Relaxed surfaces of CoB (Cmcm)

Miller indices refer to the conventional cell with roughly a = 2.9 Å, b = 7.2 Å, c = 3.0 Å. A slab's termination, or an adsorbate's site, needn't be the most stable one. Unless it was free, the lattice is the bulk crystal's, which may come from another functional.

A (111) slab (8 B and 8 Co atoms), relaxed in RPBE:
16
Lattice="3.8944 0 0 -1.0665 4.0595 0 0 0 20.773" pbc="T T F"
B -0.066 3.905 7.106
Co 0.882 1.968 7.279
Co 2.927 0.3 7.622
B 2.838 2.473 7.586
B -0.064 1.596 9.009
Co -0.129 3.717 9.171
Co 1.9 2.101 9.621
B 2.879 0.177 9.719
B 2.777 3.355 11.054
Co -0.138 1.431 11.152
Co 0.824 3.875 11.602
B 1.826 1.937 11.764
B 2.818 1.059 13.187
Co 2.729 3.232 13.151
Co 0.879 1.564 13.494
B 0.76 3.687 13.667

A (111) slab with Cl added as an adsorbate (24 B, 1 Cl and 24 Co atoms), relaxed in RPBE with the first 24 atoms held:
49
Lattice="-4.9609 4.0595 0 -6.7223 -4.0595 0 0 0 20.773" pbc="T T F"
B -10.682 -0.154 5.856
B -6.788 -0.154 5.856
B -2.894 -0.154 5.856
Co -5.84 -2.091 6.029
Co -6.907 1.968 6.029
Co -3.012 1.968 6.029
B -7.779 -1.586 6.336
B -3.884 -1.586 6.336
B -4.951 2.473 6.336
Co -8.756 0.3 6.372
Co -4.862 0.3 6.372
Co -0.967 0.3 6.372
B -6.787 -2.464 7.759
B -7.853 1.596 7.759
B -3.959 1.596 7.759
Co -10.745 -0.343 7.921
Co -6.851 -0.343 7.921
Co -2.957 -0.343 7.921
Co -8.717 -1.958 8.371
Co -4.823 -1.958 8.371
Co -5.889 2.101 8.371
B -8.804 0.177 8.469
B -4.91 0.177 8.469
B -1.015 0.177 8.469
B -7.844 -0.702 9.808
B -3.942 -0.705 9.795
B -4.999 3.359 9.805
Co -6.855 -2.61 9.917
Co -7.924 1.424 9.889
Co -4.027 1.429 9.891
Co -5.896 -0.178 10.34
Co -1.994 -0.197 10.326
Co -9.792 -0.189 10.388
B -8.794 -2.127 10.503
B -4.9 -2.126 10.515
B -5.957 1.927 10.504
B -8.849 1.051 11.838
B -7.792 -3.023 11.907
Co -7.883 -0.856 11.9
Co -3.985 -0.831 11.873
B -4.968 1.036 11.931
Co -5.071 3.186 11.883
Co -6.914 1.534 12.225
Co -3.004 1.536 12.217
Co -5.843 -2.522 12.279
B -5.957 -0.402 12.41
B -2.068 -0.402 12.389
B -9.817 -0.404 12.63
Cl -10.276 0.238 14.351

A (111) slab with Cl added as an adsorbate (24 B, 1 Cl and 24 Co atoms), relaxed in RPBE with the first 24 atoms held:
49
Lattice="-4.9609 4.0595 0 -6.7223 -4.0595 0 0 0 20.773" pbc="T T F"
B -10.682 -0.154 5.856
B -6.788 -0.154 5.856
B -2.894 -0.154 5.856
Co -5.84 -2.091 6.029
Co -6.907 1.968 6.029
Co -3.012 1.968 6.029
B -7.779 -1.586 6.336
B -3.884 -1.586 6.336
B -4.951 2.473 6.336
Co -8.756 0.3 6.372
Co -4.862 0.3 6.372
Co -0.967 0.3 6.372
B -6.787 -2.464 7.759
B -7.853 1.596 7.759
B -3.959 1.596 7.759
Co -10.745 -0.343 7.921
Co -6.851 -0.343 7.921
Co -2.957 -0.343 7.921
Co -8.717 -1.958 8.371
Co -4.823 -1.958 8.371
Co -5.889 2.101 8.371
B -8.804 0.177 8.469
B -4.91 0.177 8.469
B -1.015 0.177 8.469
B -7.835 -0.703 9.796
B -3.944 -0.701 9.804
B -5.01 3.356 9.803
Co -6.859 -2.631 9.899
Co -7.925 1.439 9.91
Co -4.023 1.425 9.896
Co -9.781 -0.189 10.334
Co -5.912 -0.163 10.349
Co -1.996 -0.201 10.379
B -8.782 -2.132 10.506
B -4.897 -2.117 10.505
B -5.956 1.948 10.51
B -7.796 -2.988 11.923
Co -7.894 -0.824 11.89
Co -4.01 -0.806 11.88
B -8.871 1.067 11.916
B -4.961 1.061 11.902
Co -5.033 3.251 11.876
Co -5.842 -2.469 12.236
Co -3.02 1.592 12.228
Co -6.905 1.555 12.26
B -5.962 -0.364 12.413
B -9.851 -0.349 12.407
B -2.091 -0.283 12.588
Cl -1.886 -1.125 14.281

A (111) slab with OH added as an adsorbate (24 B, 24 Co, 1 H and 1 O atoms), relaxed in RPBE with the first 24 atoms held:
50
Lattice="-4.9609 4.0595 0 -6.7223 -4.0595 0 0 0 20.773" pbc="T T F"
B -10.682 -0.154 5.856
B -6.788 -0.154 5.856
B -2.894 -0.154 5.856
Co -5.84 -2.091 6.029
Co -6.907 1.968 6.029
Co -3.012 1.968 6.029
B -7.779 -1.586 6.336
B -3.884 -1.586 6.336
B -4.951 2.473 6.336
Co -8.756 0.3 6.372
Co -4.862 0.3 6.372
Co -0.967 0.3 6.372
B -6.787 -2.464 7.759
B -7.853 1.596 7.759
B -3.959 1.596 7.759
Co -10.745 -0.343 7.921
Co -6.851 -0.343 7.921
Co -2.957 -0.343 7.921
Co -8.717 -1.958 8.371
Co -4.823 -1.958 8.371
Co -5.889 2.101 8.371
B -8.804 0.177 8.469
B -4.91 0.177 8.469
B -1.015 0.177 8.469
B -7.84 -0.704 9.81
B -3.94 -0.706 9.797
B -5 3.355 9.811
Co -6.854 -2.632 9.892
Co -7.926 1.417 9.897
Co -4.03 1.432 9.893
Co -5.891 -0.185 10.34
Co -2.001 -0.198 10.333
Co -9.791 -0.197 10.397
B -8.782 -2.118 10.503
B -4.891 -2.134 10.501
B -5.959 1.933 10.505
B -7.788 -3.003 11.916
Co -7.884 -0.825 11.898
Co -3.992 -0.825 11.89
B -8.863 1.055 11.89
B -4.971 1.06 11.929
Co -5.071 3.223 11.893
Co -5.848 -2.47 12.203
Co -3.009 1.541 12.194
Co -6.912 1.562 12.23
B -5.964 -0.368 12.411
B -2.064 -0.372 12.399
B -9.852 -0.336 12.778
O -9.91 -0.327 14.189
H -9.164 0.146 14.598

A (111) slab (24 B and 24 Co atoms), relaxed in RPBE with the first 24 atoms held:
48
Lattice="-4.9609 4.0595 0 -6.7223 -4.0595 0 0 0 20.773" pbc="T T F"
B -10.682 -0.154 5.856
B -6.788 -0.154 5.856
B -2.894 -0.154 5.856
Co -5.84 -2.091 6.029
Co -6.907 1.968 6.029
Co -3.012 1.968 6.029
B -7.779 -1.586 6.336
B -3.884 -1.586 6.336
B -4.951 2.473 6.336
Co -8.756 0.3 6.372
Co -4.862 0.3 6.372
Co -0.967 0.3 6.372
B -6.787 -2.464 7.759
B -7.853 1.596 7.759
B -3.959 1.596 7.759
Co -10.745 -0.343 7.921
Co -6.851 -0.343 7.921
Co -2.957 -0.343 7.921
Co -8.717 -1.958 8.371
Co -4.823 -1.958 8.371
Co -5.889 2.101 8.371
B -8.804 0.177 8.469
B -4.91 0.177 8.469
B -1.015 0.177 8.469
B -7.84 -0.702 9.804
B -3.946 -0.702 9.804
B -5.013 3.357 9.804
Co -6.86 -2.627 9.902
Co -7.927 1.432 9.902
Co -4.033 1.432 9.902
Co -9.794 -0.182 10.353
Co -5.9 -0.182 10.353
Co -2.005 -0.182 10.353
B -8.791 -2.121 10.514
B -4.897 -2.121 10.514
B -5.964 1.939 10.514
B -7.8 -2.999 11.937
Co -7.889 -0.827 11.901
Co -3.995 -0.827 11.901
B -8.866 1.06 11.937
B -4.972 1.06 11.937
Co -5.061 3.233 11.901
Co -5.843 -2.496 12.245
Co -6.91 1.564 12.245
Co -3.016 1.564 12.245
B -9.857 -0.373 12.417
B -5.963 -0.373 12.417
B -2.068 -0.373 12.417
